Relaxed structures from a DFT study of CH2C(CH2)CH2O adsorbed on Ru(10-11)

They can include metastable forms and reference structures, such as a clean host or a free molecule. Learned potentials proposed many of the starting structures, and made any amorphous part.

A slab (C4H6ORu56), relaxed in rev-vdW-DF2 with the first 28 atoms held:
67
Lattice="9.7555 0 0 -4.8777 9.4871 0 0 0 22.5" pbc="T T F"
Ru 3.493 0 6
Ru 8.371 1.355 6
Ru 3.493 2.711 6
Ru -1.385 4.066 6
Ru 3.493 5.421 6
Ru -1.385 6.777 6
Ru 3.493 8.132 6
Ru 0.866 0 6.343
Ru 5.743 1.355 6.343
Ru 0.866 2.711 6.343
Ru 5.744 4.066 6.343
Ru 0.866 5.421 6.343
Ru 5.744 6.777 6.343
Ru 0.866 8.132 6.343
Ru 7.241 0 8.058
Ru 2.363 1.355 8.058
Ru 7.241 2.711 8.058
Ru 2.363 4.066 8.058
Ru -2.515 5.421 8.058
Ru 2.363 6.777 8.058
Ru -2.515 8.132 8.058
Ru 4.614 0 8.401
Ru -0.264 1.355 8.401
Ru 4.614 2.711 8.401
Ru -0.264 4.066 8.401
Ru 4.614 5.421 8.401
Ru -0.264 6.777 8.401
Ru 4.614 8.132 8.401
Ru 6.098 1.355 10.148
Ru 1.225 5.439 10.125
Ru 1.213 8.134 10.108
Ru 1.221 2.723 10.159
Ru 6.099 4.079 10.155
Ru 6.103 6.791 10.177
Ru -3.663 9.484 10.159
Ru 3.455 1.36 10.487
Ru 8.353 2.716 10.485
Ru 3.47 4.086 10.488
Ru -1.398 5.422 10.478
Ru 3.488 6.782 10.487
Ru -1.409 8.136 10.491
Ru 3.47 9.483 10.49
Ru 0.143 1.378 12.142
Ru 5.018 2.683 12.114
Ru 0.111 4.071 12.136
Ru 0.177 6.776 12.127
Ru 0.161 9.479 12.144
Ru 5.04 5.403 12.174
Ru 5.009 8.137 12.209
Ru 2.361 0.013 12.424
Ru 7.223 1.37 12.415
Ru 2.358 2.722 12.448
Ru 7.263 4.027 12.43
Ru -2.456 6.817 12.441
Ru 2.341 5.427 12.504
Ru 2.324 8.16 12.508
O 3.796 8.022 13.932
C 5.279 5.06 14.266
C 3.891 5.539 14.328
C 2.776 4.602 14.421
H 3.059 3.534 14.549
H 5.431 4.011 14.561
H 6.004 5.727 14.753
C 3.71 6.952 14.883
H 1.933 4.877 15.065
H 2.727 7.033 15.377
H 4.497 7.146 15.635

A slab (C4H6ORu56), relaxed in rev-vdW-DF2 with the first 28 atoms held:
67
Lattice="9.7555 0 0 -4.8777 9.4871 0 0 0 22.5" pbc="T T F"
Ru 3.493 0 6
Ru 8.371 1.355 6
Ru 3.493 2.711 6
Ru -1.385 4.066 6
Ru 3.493 5.421 6
Ru -1.385 6.777 6
Ru 3.493 8.132 6
Ru 0.866 0 6.343
Ru 5.743 1.355 6.343
Ru 0.866 2.711 6.343
Ru 5.744 4.066 6.343
Ru 0.866 5.421 6.343
Ru 5.744 6.777 6.343
Ru 0.866 8.132 6.343
Ru 7.241 0 8.058
Ru 2.363 1.355 8.058
Ru 7.241 2.711 8.058
Ru 2.363 4.066 8.058
Ru -2.515 5.421 8.058
Ru 2.363 6.777 8.058
Ru -2.515 8.132 8.058
Ru 4.614 0 8.401
Ru -0.264 1.355 8.401
Ru 4.614 2.711 8.401
Ru -0.264 4.066 8.401
Ru 4.614 5.421 8.401
Ru -0.264 6.777 8.401
Ru 4.614 8.132 8.401
Ru 1.231 0.007 10.149
Ru 6.107 1.361 10.148
Ru 1.209 2.712 10.143
Ru 6.092 4.076 10.149
Ru 1.219 8.14 10.15
Ru 1.213 5.43 10.156
Ru 6.113 6.779 10.156
Ru 8.352 0.01 10.479
Ru 3.488 1.339 10.501
Ru 8.337 2.713 10.502
Ru 3.468 4.072 10.482
Ru -1.408 5.436 10.499
Ru 3.482 6.772 10.472
Ru -1.38 8.127 10.486
Ru 0.13 1.362 12.136
Ru 5.001 2.749 12.133
Ru 0.134 4.056 12.144
Ru 5.02 5.431 12.135
Ru 4.986 8.136 12.117
Ru 4.999 0.054 12.225
Ru 0.161 6.797 12.187
Ru 7.245 1.401 12.45
Ru 2.331 2.701 12.412
Ru 7.218 4.09 12.425
Ru 2.383 5.359 12.412
Ru 2.412 8.096 12.424
Ru 2.311 0.072 12.481
Ru -2.526 6.726 12.496
O -2.345 8.165 13.991
C 1.01 7.454 14.115
C 5.51 0.459 14.287
H 2.109 7.715 14.344
C 0.103 8.595 14.292
H 6.591 0.559 14.537
H 4.899 1.241 14.748
H 0.814 6.56 14.726
C -1.258 8.33 14.913
H -1.21 7.411 15.525
H -1.533 9.175 15.567

A slab (C4H6ORu56), relaxed in rev-vdW-DF2 with the first 28 atoms held:
67
Lattice="9.7555 0 0 -4.8777 9.4871 0 0 0 22.5" pbc="T T F"
Ru 3.493 0 6
Ru 8.371 1.355 6
Ru 3.493 2.711 6
Ru -1.385 4.066 6
Ru 3.493 5.421 6
Ru -1.385 6.777 6
Ru 3.493 8.132 6
Ru 0.866 0 6.343
Ru 5.743 1.355 6.343
Ru 0.866 2.711 6.343
Ru 5.744 4.066 6.343
Ru 0.866 5.421 6.343
Ru 5.744 6.777 6.343
Ru 0.866 8.132 6.343
Ru 7.241 0 8.058
Ru 2.363 1.355 8.058
Ru 7.241 2.711 8.058
Ru 2.363 4.066 8.058
Ru -2.515 5.421 8.058
Ru 2.363 6.777 8.058
Ru -2.515 8.132 8.058
Ru 4.614 0 8.401
Ru -0.264 1.355 8.401
Ru 4.614 2.711 8.401
Ru -0.264 4.066 8.401
Ru 4.614 5.421 8.401
Ru -0.264 6.777 8.401
Ru 4.614 8.132 8.401
Ru 1.222 0.002 10.149
Ru 6.089 1.358 10.149
Ru 6.099 4.082 10.143
Ru 6.107 6.782 10.133
Ru 1.217 2.719 10.153
Ru 1.243 5.431 10.187
Ru 1.236 8.14 10.17
Ru 8.355 0.009 10.481
Ru 3.468 1.373 10.483
Ru 8.354 2.713 10.475
Ru 3.476 4.076 10.495
Ru -1.385 5.429 10.485
Ru 3.478 6.787 10.48
Ru -1.398 8.132 10.476
Ru 5.016 0.029 12.131
Ru 0.127 1.339 12.14
Ru 5.012 2.726 12.143
Ru 5.019 5.427 12.136
Ru 5.046 8.14 12.131
Ru 0.145 4.061 12.155
Ru 0.13 6.803 12.21
Ru 2.347 0.019 12.42
Ru 7.221 1.359 12.41
Ru 2.371 2.655 12.414
Ru 7.208 4.051 12.404
Ru -2.55 6.754 12.46
Ru 2.399 8.212 12.468
Ru 2.386 5.383 12.566
H -0.142 4.173 14.117
C 0.774 4.872 14.119
O 2.686 6.968 14.08
C -0.917 6.826 14.233
C 0.414 6.283 14.329
H -1.757 6.112 14.429
H -1.055 7.808 14.692
H 1.483 4.435 14.842
C 1.545 7.052 14.962
H 1.287 8.108 15.143
H 1.834 6.587 15.925

A slab (C4H6ORu56), relaxed in rev-vdW-DF2 with the first 28 atoms held:
67
Lattice="9.7555 0 0 -4.8777 9.4871 0 0 0 22.5" pbc="T T F"
Ru 3.493 0 6
Ru 8.371 1.355 6
Ru 3.493 2.711 6
Ru -1.385 4.066 6
Ru 3.493 5.421 6
Ru -1.385 6.777 6
Ru 3.493 8.132 6
Ru 0.866 0 6.343
Ru 5.743 1.355 6.343
Ru 0.866 2.711 6.343
Ru 5.744 4.066 6.343
Ru 0.866 5.421 6.343
Ru 5.744 6.777 6.343
Ru 0.866 8.132 6.343
Ru 7.241 0 8.058
Ru 2.363 1.355 8.058
Ru 7.241 2.711 8.058
Ru 2.363 4.066 8.058
Ru -2.515 5.421 8.058
Ru 2.363 6.777 8.058
Ru -2.515 8.132 8.058
Ru 4.614 0 8.401
Ru -0.264 1.355 8.401
Ru 4.614 2.711 8.401
Ru -0.264 4.066 8.401
Ru 4.614 5.421 8.401
Ru -0.264 6.777 8.401
Ru 4.614 8.132 8.401
Ru 1.23 0.019 10.144
Ru 1.22 2.715 10.114
Ru 1.217 5.42 10.15
Ru 6.089 6.786 10.149
Ru 1.224 8.137 10.149
Ru 6.105 1.378 10.183
Ru 6.098 4.069 10.153
Ru 8.336 -0.001 10.472
Ru 3.49 1.349 10.495
Ru -1.399 2.72 10.481
Ru 3.471 4.068 10.486
Ru -1.419 5.423 10.482
Ru 3.47 6.783 10.496
Ru -1.385 8.152 10.492
Ru 0.152 1.364 12.131
Ru 0.169 4.047 12.139
Ru 5.007 5.442 12.143
Ru 0.101 6.74 12.129
Ru 4.99 8.145 12.139
Ru 4.963 2.738 12.161
Ru 0.166 9.468 12.237
Ru 7.242 4.115 12.416
Ru 2.337 5.434 12.419
Ru -2.555 6.788 12.414
Ru 2.37 8.074 12.447
Ru -2.562 9.46 12.417
Ru 7.307 1.416 12.486
Ru 2.338 2.71 12.537
O 3.843 2.595 13.968
C 0.54 8.772 14.294
C 5.342 0.715 14.386
C 6.579 1.498 14.478
H 1.534 8.334 14.548
H 3.189 0.729 14.67
H -0.279 8.153 14.673
C 4.058 1.418 14.765
H 6.449 2.509 14.883
H 7.425 0.973 14.957
H 4.108 1.754 15.82

A slab (C4H6ORu56), relaxed in rev-vdW-DF2 with the first 28 atoms held:
67
Lattice="9.7555 0 0 -4.8777 9.4871 0 0 0 22.5" pbc="T T F"
Ru 3.493 0 6
Ru 8.371 1.355 6
Ru 3.493 2.711 6
Ru -1.385 4.066 6
Ru 3.493 5.421 6
Ru -1.385 6.777 6
Ru 3.493 8.132 6
Ru 0.866 0 6.343
Ru 5.743 1.355 6.343
Ru 0.866 2.711 6.343
Ru 5.744 4.066 6.343
Ru 0.866 5.421 6.343
Ru 5.744 6.777 6.343
Ru 0.866 8.132 6.343
Ru 7.241 0 8.058
Ru 2.363 1.355 8.058
Ru 7.241 2.711 8.058
Ru 2.363 4.066 8.058
Ru -2.515 5.421 8.058
Ru 2.363 6.777 8.058
Ru -2.515 8.132 8.058
Ru 4.614 0 8.401
Ru -0.264 1.355 8.401
Ru 4.614 2.711 8.401
Ru -0.264 4.066 8.401
Ru 4.614 5.421 8.401
Ru -0.264 6.777 8.401
Ru 4.614 8.132 8.401
Ru 1.227 0.008 10.136
Ru 6.107 1.37 10.15
Ru 6.106 4.076 10.123
Ru 6.097 6.782 10.148
Ru 1.239 2.708 10.167
Ru 1.229 5.426 10.182
Ru 1.216 8.134 10.157
Ru 8.364 0.018 10.49
Ru 3.481 1.36 10.474
Ru -1.374 2.724 10.495
Ru 3.472 4.072 10.477
Ru -1.401 5.436 10.472
Ru 3.475 6.782 10.487
Ru -1.406 8.15 10.487
Ru 5.01 0.01 12.147
Ru 5.035 2.723 12.133
Ru 5.023 5.44 12.138
Ru 0.146 6.803 12.141
Ru 5.007 8.125 12.143
Ru 0.111 1.384 12.193
Ru 0.104 4.06 12.196
Ru 2.357 0.006 12.409
Ru 7.214 1.344 12.42
Ru -2.537 6.811 12.415
Ru 2.352 8.133 12.421
Ru 2.44 2.704 12.469
Ru 7.188 4.08 12.453
Ru 2.386 5.443 12.501
O 2.51 4.041 14.087
C -0.991 4.316 14.14
C -0.083 1.958 14.262
C 0.125 3.419 14.318
H 7.746 3.857 14.376
H 8.639 1.661 14.543
H -0.899 5.317 14.57
H 0.642 1.374 14.846
C 1.386 3.959 14.982
H 1.202 4.968 15.387
H 1.685 3.294 15.813
